Relaxed structures: F-43m GaP(111)B on P-3m1 Ho2O2Se(0001)

4 cells of GaP(111)B on 4 of Ho2O2Se(0001), with [01-1] along [11-20]; the film is strained by −1.4% and −1.4% in the plane and +0.7% along its normal. The learned potential PET-MAD placed the film on the substrate, for up to three pairs of terminations. DFT then relaxed up to 6 Å on each side of the interface, with the rest of the substrate held and the rest of the film rigid, and the same atoms of each slab alone.

The interface (32 Ga, 24 Ho, 24 O, 32 P and 12 Se atoms), relaxed in r2SCAN+rVV10:
124
Lattice="7.5793 0 0 -3.7897 6.5639 0 0 0 57.6" pbc="T T F"
O 0 2.188 6.882
O 3.79 2.188 6.882
O -1.895 5.47 6.882
O 1.895 5.47 6.882
Ho 1.894 1.093 7.457
Ho 5.683 1.093 7.457
Ho -0.001 4.375 7.457
Ho 3.788 4.375 7.457
Se -0.001 0.002 9.457
Se 3.789 0.002 9.457
Se -1.895 3.284 9.457
Se 1.894 3.284 9.457
Ho -0.004 2.187 11.457
Ho 3.786 2.187 11.457
Ho -1.899 5.468 11.457
Ho 1.891 5.468 11.457
O 1.895 1.094 12.038
O 5.685 1.094 12.038
O 0 4.376 12.038
O 3.79 4.376 12.038
O 0 2.188 13.73
O 3.79 2.188 13.73
O -1.895 5.47 13.73
O 1.895 5.47 13.73
Ho 1.895 1.094 14.291
Ho 5.685 1.094 14.291
Ho 0 4.376 14.291
Ho 3.79 4.376 14.291
Se 0 0 16.256
Se 3.79 0 16.256
Se -1.895 3.282 16.256
Se 1.895 3.282 16.256
Ho 0 2.188 18.221
Ho 3.79 2.188 18.221
Ho -1.895 5.47 18.221
Ho 1.895 5.47 18.221
O 1.895 1.094 18.782
O 5.685 1.094 18.782
O 0 4.376 18.782
O 3.79 4.376 18.782
O 0 2.188 20.474
O 3.79 2.188 20.474
O -1.895 5.47 20.474
O 1.895 5.47 20.474
Ho 1.903 1.099 21.033
Ho 5.676 1.099 21.033
Ho 3.79 4.366 21.033
Ho 0 4.376 21.053
Se 0 0 22.965
Se 3.79 0.014 23.012
Se 1.907 3.275 23.012
Se 5.672 3.275 23.012
Ho 0 2.093 24.923
Ho -1.977 5.517 24.924
Ho 1.977 5.517 24.923
Ho 3.79 2.188 25.139
O 1.854 1.07 25.479
O 5.725 1.07 25.479
O 0.001 4.375 25.459
O 3.789 4.423 25.479
Ga 0.002 4.375 27.289
P 3.789 2.188 28.217
P 0 2.288 28.374
P -1.807 5.419 28.372
P 1.808 5.42 28.375
Ga 0.001 0 28.942
Ga 3.789 0.122 29.292
Ga 2 3.221 29.293
Ga 5.578 3.221 29.291
P 7.579 0 31.401
P 3.789 0.013 31.612
P 1.906 3.275 31.613
P 5.672 3.276 31.612
Ga 1.87 1.08 32.366
Ga 5.707 1.08 32.366
Ga -0.001 4.376 32.368
Ga 3.789 4.404 32.366
P 1.893 1.094 34.718
P 5.683 1.094 34.718
P -0.001 4.376 34.718
P 3.788 4.376 34.718
Ga -0.001 2.188 35.525
Ga 3.788 2.188 35.525
Ga -1.896 5.47 35.525
Ga 1.893 5.47 35.525
P -0.001 2.188 37.878
P 3.788 2.188 37.878
P -1.896 5.47 37.878
P 1.893 5.47 37.878
Ga 3.788 0 38.685
Ga 7.578 0 38.685
Ga 1.893 3.282 38.685
Ga 5.683 3.282 38.685
P 3.788 0 41.039
P 7.578 0 41.039
P 1.893 3.282 41.039
P 5.683 3.282 41.039
Ga 1.893 1.094 41.846
Ga 5.683 1.094 41.846
Ga -0.001 4.376 41.846
Ga 3.788 4.376 41.846
P 1.893 1.094 44.199
P 5.683 1.094 44.199
P -0.001 4.376 44.199
P 3.788 4.376 44.199
Ga -0.001 2.188 45.006
Ga 3.788 2.188 45.006
Ga -1.896 5.47 45.006
Ga 1.893 5.47 45.006
P 3.787 2.202 47.343
P -1.905 5.468 47.344
P 1.901 5.468 47.345
P -0.001 2.19 47.364
Ga 3.787 0.005 48.1
Ga 1.901 3.29 48.196
Ga 5.674 3.291 48.193
Ga 3.787 6.556 48.195
P 3.788 0.005 50.508
P 2.127 3.421 50.586
P 5.449 3.421 50.582
P 3.787 6.302 50.584
Ga 1.758 1.178 50.69
Ga 5.819 1.179 50.693
Ga -0.002 4.225 50.691

The strained slab of F-43m GaP(111)B alone (32 Ga and 32 P atoms), relaxed in r2SCAN+rVV10:
64
Lattice="7.5793 0 0 -3.7897 6.5639 0 0 0 38.4" pbc="T T F"
Ga -0.002 4.376 7.474
P 3.786 2.189 8.426
P -0.003 2.309 8.664
P -1.795 5.41 8.661
P 1.788 5.412 8.663
Ga 7.576 0.002 9.097
Ga 3.786 0.156 9.53
Ga 2.026 3.206 9.531
Ga 5.546 3.205 9.53
P 7.575 0 11.608
P 3.785 0.008 11.854
P 1.897 3.279 11.854
P 5.673 3.279 11.854
Ga 1.859 1.076 12.59
Ga 5.711 1.076 12.59
Ga -0.005 4.376 12.603
Ga 3.785 4.413 12.59
P 1.888 1.093 14.948
P 5.678 1.093 14.948
P -0.007 4.375 14.948
P 3.783 4.375 14.948
Ga -0.007 2.187 15.755
Ga 3.783 2.187 15.755
Ga -1.902 5.469 15.755
Ga 1.888 5.469 15.755
P -0.007 2.187 18.108
P 3.783 2.187 18.108
P -1.902 5.469 18.108
P 1.888 5.469 18.108
Ga 3.783 -0.001 18.916
Ga 7.572 -0.001 18.916
Ga 1.888 3.281 18.916
Ga 5.678 3.281 18.916
P 1.888 3.281 21.269
P 5.678 3.281 21.269
P -0.007 6.563 21.269
P 3.783 6.563 21.269
Ga 1.888 1.093 22.076
Ga 5.678 1.093 22.076
Ga -0.007 4.375 22.076
Ga 3.783 4.375 22.076
P 1.888 1.093 24.429
P 5.678 1.093 24.429
P -0.007 4.375 24.429
P 3.783 4.375 24.429
Ga -0.007 2.187 25.236
Ga 3.783 2.187 25.236
Ga -1.902 5.469 25.236
Ga 1.888 5.469 25.236
P -0.007 2.189 27.594
P 3.782 2.201 27.573
P -1.911 5.467 27.574
P 1.895 5.467 27.575
Ga 3.782 0.004 28.33
Ga 1.896 3.289 28.426
Ga 5.668 3.29 28.423
Ga 3.782 6.555 28.425
P 3.783 0.004 30.739
P 2.122 3.42 30.816
P 5.443 3.42 30.812
P 3.782 6.301 30.814
Ga 1.752 1.177 30.92
Ga 5.814 1.178 30.923
Ga -0.007 4.224 30.921

The interface (32 Ga, 24 Ho, 24 O, 32 P and 12 Se atoms), relaxed in r2SCAN+rVV10:
124
Lattice="7.5793 0 0 -3.7897 6.5639 0 0 0 60.48" pbc="T T F"
O 0 2.188 7.22
O 3.79 2.188 7.22
O -1.895 5.47 7.22
O 1.895 5.47 7.22
Ho 1.894 1.093 7.795
Ho 5.683 1.093 7.795
Ho -0.001 4.375 7.795
Ho 3.788 4.375 7.795
Se -0.001 0.002 9.795
Se 3.789 0.002 9.795
Se -1.895 3.284 9.795
Se 1.894 3.284 9.795
Ho -0.004 2.187 11.795
Ho 3.786 2.187 11.795
Ho -1.899 5.468 11.795
Ho 1.891 5.468 11.795
O 1.895 1.094 12.377
O 5.685 1.094 12.377
O 0 4.376 12.377
O 3.79 4.376 12.377
O 0 2.188 14.068
O 3.79 2.188 14.068
O -1.895 5.47 14.068
O 1.895 5.47 14.068
Ho 1.895 1.094 14.63
Ho 5.685 1.094 14.63
Ho 0 4.376 14.63
Ho 3.79 4.376 14.63
Se 0 0 16.594
Se 3.79 0 16.594
Se -1.895 3.282 16.594
Se 1.895 3.282 16.594
Ho 0 2.188 18.559
Ho 3.79 2.188 18.559
Ho -1.895 5.47 18.559
Ho 1.895 5.47 18.559
O 1.895 1.094 19.121
O 5.685 1.094 19.121
O 0 4.376 19.121
O 3.79 4.376 19.121
O 0 2.188 20.812
O 3.79 2.188 20.812
O -1.895 5.47 20.812
O 1.895 5.47 20.812
Ho 1.895 1.094 21.372
Ho 5.685 1.095 21.38
Ho 0 4.375 21.38
Ho 3.791 4.375 21.38
Se 0.012 0.008 23.34
Se 3.775 0.008 23.34
Se 1.894 3.267 23.34
Se 5.683 3.283 23.368
Ho 1.892 5.472 25.282
Ho 0.002 2.187 25.43
Ho 3.783 2.187 25.43
Ho -1.897 5.476 25.43
O 1.893 1.095 25.852
O 5.682 1.053 25.863
O 0.034 4.398 25.863
O 3.751 4.398 25.863
P -0.061 2.221 28.433
P 3.851 2.222 28.432
P -1.895 5.396 28.432
Ga 0.337 0.191 29.428
Ga 3.454 0.192 29.428
Ga 1.895 2.891 29.429
Ga 5.685 3.279 29.428
P 1.894 3.302 31.737
P 0.018 6.551 31.738
P 3.77 6.551 31.737
P 5.684 3.28 31.765
Ga 1.894 1.092 32.546
Ga 5.684 1.107 32.556
Ga -0.014 4.367 32.556
Ga 3.802 4.367 32.557
P 1.893 1.094 34.908
P 5.683 1.094 34.908
P -0.002 4.376 34.908
P 3.788 4.376 34.908
Ga -0.002 2.188 35.715
Ga 3.788 2.188 35.715
Ga -1.897 5.47 35.715
Ga 1.893 5.47 35.715
P -0.002 2.188 38.068
P 3.788 2.188 38.068
P -1.897 5.47 38.068
P 1.893 5.47 38.068
Ga 3.788 0 38.876
Ga 7.577 0 38.876
Ga 1.893 3.282 38.876
Ga 5.683 3.282 38.876
P 3.788 0 41.229
P 7.577 0 41.229
P 1.893 3.282 41.229
P 5.683 3.282 41.229
Ga 1.893 1.094 42.036
Ga 5.683 1.094 42.036
Ga -0.002 4.376 42.036
Ga 3.788 4.376 42.036
P 1.893 1.094 44.389
P 5.683 1.094 44.389
P -0.002 4.376 44.389
P 3.788 4.376 44.389
Ga -0.002 2.188 45.197
Ga 3.788 2.188 45.197
Ga -1.897 5.47 45.197
Ga 1.893 5.47 45.197
P -0.002 2.189 47.508
P 3.789 2.12 47.56
P -1.841 5.504 47.561
P 1.832 5.507 47.56
Ga 1.908 3.292 48.233
Ga 5.668 3.29 48.238
Ga 3.786 6.551 48.236
Ga 3.784 0.002 48.66
P -0.004 0.035 50.567
P -1.876 3.271 50.569
P 1.865 3.266 50.564
Ga 3.781 4.381 50.889
P -0.005 6.562 51.219
Ga 1.682 1.217 51.702
Ga 5.888 1.218 51.696
Ga -0.004 4.134 51.695
P -0.006 2.19 53.234

The strained slab of F-43m GaP(111)B alone (32 Ga and 32 P atoms), relaxed in r2SCAN+rVV10:
64
Lattice="7.5793 0 0 -3.7897 6.5639 0 0 0 38.4" pbc="T T F"
P -0.067 2.227 6.816
P 3.855 2.227 6.816
P -1.895 5.395 6.816
Ga 0.392 0.228 7.828
Ga 3.396 0.228 7.829
Ga 1.894 2.829 7.828
Ga -1.896 3.283 7.854
P 1.893 3.321 10.131
P 0.03 6.547 10.132
P 3.755 6.547 10.131
P 5.682 3.283 10.184
Ga 1.893 1.095 10.928
Ga 5.683 1.111 10.955
Ga -0.016 4.369 10.955
Ga 3.801 4.369 10.955
P 1.891 1.096 13.302
P 5.681 1.096 13.302
P -0.004 4.378 13.302
P 3.786 4.378 13.302
Ga -0.004 2.19 14.109
Ga 3.786 2.19 14.109
Ga -1.899 5.472 14.109
Ga 1.891 5.472 14.109
P -0.004 2.19 16.462
P 3.786 2.19 16.462
P -1.898 5.471 16.462
P 1.891 5.471 16.462
Ga 3.786 0.002 17.269
Ga 7.576 0.002 17.269
Ga 1.891 3.284 17.269
Ga 5.681 3.284 17.269
P 3.786 0.002 19.622
P 7.576 0.002 19.622
P 1.891 3.284 19.622
P 5.681 3.284 19.622
Ga 1.891 1.096 20.43
Ga 5.681 1.096 20.43
Ga -0.004 4.378 20.43
Ga 3.786 4.378 20.43
P 1.891 1.096 22.783
P 5.681 1.096 22.783
P -0.004 4.378 22.783
P 3.786 4.378 22.783
Ga -0.004 2.19 23.59
Ga 3.786 2.19 23.59
Ga -1.899 5.472 23.59
Ga 1.891 5.472 23.59
P -0.004 2.191 25.902
P 3.787 2.122 25.953
P -1.842 5.505 25.954
P 1.83 5.509 25.954
Ga 1.906 3.294 26.627
Ga 5.667 3.292 26.632
Ga 3.785 6.552 26.629
Ga 3.782 0.004 27.053
P -0.005 0.036 28.96
P -1.878 3.272 28.963
P 1.863 3.267 28.957
Ga 3.779 4.382 29.283
P 3.783 0 29.613
Ga 1.68 1.219 30.095
Ga 5.886 1.22 30.09
Ga -0.006 4.136 30.089
P -0.007 2.191 31.628
